Relaxed structures: P21/m HfSe3(001) on P42/mnm MgF2(110)

3 cells of HfSe3(001) on 3 of MgF2(110), with [1-10] along [1-10]; the film is strained by +0.0% and −1.9% in the plane and +0.7% along its normal. The learned potential PET-MAD placed the film on the substrate, for up to three pairs of terminations. DFT then relaxed up to 6 Å on each side of the interface, with the rest of the substrate held and the rest of the film rigid, and the same atoms of each slab alone.

The interface (72 F, 18 Hf, 36 Mg and 54 Se atoms), relaxed in r2SCAN+rVV10:
180
Lattice="0 6.4861 0 -9.08 0 0 0 0 60.48" pbc="T T F"
F -6.056 0.006 6.928
F -3.029 0.006 6.928
F -0.003 0.006 6.928
Mg -7.568 0.001 8.078
Mg -4.542 0.001 8.078
Mg -1.515 0.001 8.078
F -7.565 2.018 8.126
F -4.538 2.018 8.126
F -1.512 2.018 8.126
F -7.565 4.469 8.114
F -4.538 4.469 8.114
F -1.511 4.469 8.114
Mg -9.078 3.244 8.333
Mg -6.052 3.244 8.333
Mg -3.025 3.244 8.333
F -6.055 6.482 9.484
F -3.029 6.482 9.484
F -0.002 6.482 9.484
F -6.053 3.248 10.24
F -3.027 3.248 10.24
F 0 3.248 10.24
Mg -6.053 0 11.457
Mg -3.026 0 11.457
Mg 0 0 11.457
F -7.566 1.288 11.49
F -4.54 1.288 11.49
F -1.513 1.288 11.49
Mg -7.567 3.245 11.537
Mg -4.54 3.245 11.537
Mg -1.513 3.245 11.537
F -7.566 5.201 11.495
F -4.539 5.201 11.495
F -1.513 5.201 11.495
F -6.053 3.243 12.788
F -3.027 3.243 12.788
F 0 3.243 12.788
F -6.053 0 13.472
F -3.027 0 13.472
F 0 0 13.472
Mg -7.567 0 14.751
Mg -4.54 0 14.751
Mg -1.513 0 14.751
F -7.567 1.963 14.751
F -4.54 1.963 14.751
F -1.513 1.963 14.751
Mg -6.053 3.243 14.751
Mg -3.027 3.243 14.751
Mg 0 3.243 14.751
F -7.567 4.523 14.751
F -4.54 4.523 14.751
F -1.513 4.523 14.751
F -6.053 0 16.031
F -3.027 0 16.031
F 0 0 16.031
F -6.053 3.243 16.715
F -3.027 3.243 16.715
F 0 3.243 16.715
Mg -6.053 0 17.994
Mg -3.027 0 17.994
Mg 0 0 17.994
F -7.567 1.28 17.994
F -4.54 1.28 17.994
F -1.513 1.28 17.994
Mg -7.567 3.243 17.994
Mg -4.54 3.243 17.994
Mg -1.513 3.243 17.994
F -7.567 5.206 17.994
F -4.54 5.206 17.994
F -1.513 5.206 17.994
F -6.053 3.243 19.274
F -3.027 3.243 19.274
F 0 3.243 19.274
F -6.053 0 19.957
F -3.027 0 19.957
F 0 0 19.957
Mg -7.57 0.002 21.217
Mg -4.538 0.001 21.217
Mg -1.512 0.001 21.221
F -7.57 4.532 21.243
F -4.538 4.53 21.243
F -1.512 4.531 21.244
F -7.569 1.96 21.251
F -4.54 1.959 21.253
F -1.512 1.958 21.252
Mg -6.054 3.247 21.266
Mg -3.025 3.245 21.27
Mg -0.001 3.246 21.275
F -0.001 0.003 22.529
F -6.055 6.484 22.511
F -3.024 6.483 22.523
F -6.059 3.264 23.226
F -3.017 3.254 23.233
F -0.003 3.259 23.245
Mg -6.053 0.016 24.427
Mg -3.029 6.482 24.448
Mg -9.078 0.025 24.46
F -7.559 1.246 24.584
F -4.532 1.242 24.591
F -1.529 1.241 24.633
Mg -7.568 3.256 24.63
Mg -4.54 3.254 24.604
Mg -1.51 3.255 24.641
F -7.567 5.271 24.644
F -4.554 5.267 24.603
F -1.498 5.268 24.631
F -9.073 3.198 25.792
F -6.043 3.221 25.752
F -3.042 3.319 25.763
Se -4.049 0.214 28.252
Se -8.391 0.442 28.256
Se -7.079 2.395 28.446
Se -1.04 4.527 28.385
Se -5.368 4.739 28.385
Se -2.341 2.564 28.476
Hf -6.221 0.32 29.955
Hf -0.169 2.482 30.007
Hf -3.195 4.65 29.985
Se -1.68 0.318 30.985
Se -4.709 2.48 30.986
Se -7.739 4.652 30.984
Se -4.712 5.74 31.946
Se -7.728 1.385 31.956
Se -1.685 3.572 31.972
Hf -3.195 1.402 32.958
Hf -6.221 3.564 32.958
Hf -0.168 5.726 32.958
Se -1.038 1.328 34.561
Se -5.346 1.498 34.591
Se -4.064 3.49 34.561
Se -8.372 3.66 34.591
Se -7.091 5.652 34.561
Se -2.319 5.822 34.591
Se -7.805 1.403 37.824
Se -1.752 3.565 37.824
Se -4.779 5.727 37.824
Se -3.01 1.564 37.859
Se -6.037 3.726 37.859
Se -9.063 5.888 37.859
Hf -0.858 1.494 39.465
Hf -3.884 3.656 39.465
Hf -6.911 5.818 39.465
Se -5.401 1.494 40.466
Se -8.428 3.656 40.466
Se -2.375 5.818 40.466
Se -8.424 0.413 41.437
Se -2.371 2.575 41.437
Se -5.398 4.737 41.437
Hf -3.888 0.412 42.441
Hf -6.914 2.574 42.441
Hf -0.861 4.736 42.441
Se -1.73 0.338 44.044
Se -4.757 2.5 44.044
Se -7.784 4.662 44.044
Se -6.039 0.508 44.074
Se -9.065 2.67 44.074
Se -3.012 4.832 44.074
Se -8.498 0.413 47.307
Se -3.703 0.574 47.342
Se -2.445 2.575 47.307
Se -6.729 2.736 47.342
Se -5.472 4.737 47.307
Se -0.676 4.898 47.342
Hf -1.551 0.504 48.948
Hf -4.577 2.666 48.948
Hf -7.604 4.828 48.948
Se -6.095 0.504 49.953
Se -0.041 2.666 49.953
Se -3.068 4.828 49.953
Se -3.064 1.587 50.918
Se -6.091 3.749 50.918
Se -0.038 5.912 50.918
Hf -7.61 1.585 51.933
Hf -1.557 3.747 51.933
Hf -4.583 5.909 51.933
Se -5.419 1.488 53.518
Se -8.445 3.65 53.518
Se -2.392 5.812 53.518
Se -0.702 1.702 53.567
Se -3.729 3.864 53.567
Se -6.755 6.026 53.567

The strained slab of P21/m HfSe3(001) alone (18 Hf and 54 Se atoms), relaxed in r2SCAN+rVV10:
72
Lattice="0 6.4861 0 -9.08 0 0 0 0 38.4" pbc="T T F"
Se -4.019 0.218 6.632
Se -8.412 0.461 6.599
Se -7.045 2.38 6.633
Se -2.358 2.623 6.599
Se -0.992 4.542 6.633
Se -5.385 4.785 6.599
Hf -6.222 0.33 8.23
Hf -0.169 2.492 8.23
Hf -3.195 4.654 8.23
Se -1.681 0.33 9.234
Se -4.708 2.492 9.234
Se -7.735 4.654 9.234
Se -7.735 1.411 10.204
Se -1.681 3.573 10.204
Se -4.708 5.735 10.204
Hf -3.195 1.41 11.207
Hf -6.221 3.572 11.207
Hf -0.168 5.734 11.207
Se -1.037 1.335 12.809
Se -5.345 1.506 12.84
Se -4.064 3.497 12.809
Se -8.372 3.668 12.84
Se -7.091 5.659 12.809
Se -2.319 5.83 12.84
Se -7.805 1.411 16.073
Se -3.01 1.572 16.108
Se -1.752 3.573 16.073
Se -6.036 3.734 16.108
Se -4.778 5.735 16.073
Se -9.063 5.896 16.108
Hf -0.858 1.502 17.713
Hf -3.884 3.664 17.713
Hf -6.911 5.826 17.713
Se -5.401 1.502 18.715
Se -8.428 3.664 18.715
Se -2.374 5.826 18.715
Se -8.424 0.421 19.685
Se -2.371 2.583 19.685
Se -5.397 4.745 19.685
Hf -3.887 0.42 20.69
Hf -6.914 2.582 20.69
Hf -0.861 4.744 20.69
Se -1.73 0.345 22.292
Se -6.038 0.515 22.323
Se -4.757 2.507 22.292
Se -9.065 2.678 22.323
Se -7.784 4.67 22.292
Se -3.012 4.84 22.323
Se -8.498 0.421 25.556
Se -3.702 0.582 25.591
Se -2.445 2.583 25.556
Se -6.729 2.744 25.591
Se -5.471 4.745 25.556
Se -0.676 4.906 25.591
Hf -1.55 0.512 27.197
Hf -4.577 2.674 27.197
Hf -7.604 4.836 27.197
Se -6.094 0.512 28.201
Se -0.041 2.674 28.201
Se -3.068 4.836 28.201
Se -3.064 1.595 29.166
Se -6.091 3.757 29.166
Se -0.038 5.919 29.166
Hf -7.61 1.593 30.181
Hf -1.556 3.755 30.181
Hf -4.583 5.917 30.181
Se -5.418 1.496 31.766
Se -0.702 1.71 31.815
Se -8.445 3.658 31.766
Se -3.728 3.872 31.815
Se -2.392 5.82 31.766
Se -6.755 6.034 31.815
